Relaxed point defects in La3Ni3Zn (Cmcm)

Each is one defect in a periodic cell, named by the atoms that it adds and removes. Nearby atoms may have rearranged, and its site needn't be the most stable one. Unless it was free, the lattice is the bulk crystal's, which may come from another functional.

One interstitial H atom (HLa12Ni12Zn4), relaxed in r2SCAN with the lattice free:
29
Lattice="-2.141 -5.0717 0 -4.2671 10.1371 0 10.6677 -25.3429 -13.6649" pbc="T T T"
Ni 8.531 -24.616 -12.541
Ni 6.403 -19.562 -12.516
La 6.4 -22.428 -12.228
La 4.268 -17.377 -12.227
La 4.265 -20.199 -10.255
La 2.131 -15.13 -10.254
Ni 4.275 -13.116 -10.269
Ni 6.408 -18.185 -10.24
La 4.267 -17.36 -8.281
La 2.135 -12.309 -8.282
Ni 4.27 -14.493 -7.993
Ni 2.13 -9.411 -7.968
Zn 2.134 -15.217 -6.843
Zn 2.13 -5.064 -6.84
Ni 2.132 -10.937 -5.812
Ni -0.003 -5.789 -5.691
La 2.119 -7.985 -5.378
La -0.002 -2.932 -5.435
La 0.023 -10.208 -3.422
Ni -0.069 -7.093 -3.422
Ni -2.078 -2.087 -3.422
La -0.057 -0.078 -3.422
H -2.151 0.959 -3.422
La -2.149 2.153 -1.467
La -0.002 -2.932 -1.41
Ni -4.27 4.348 -1.153
Ni -2.135 -0.8 -1.032
Zn -6.4 5.057 -0.001
Zn -2.137 5.073 -0.004
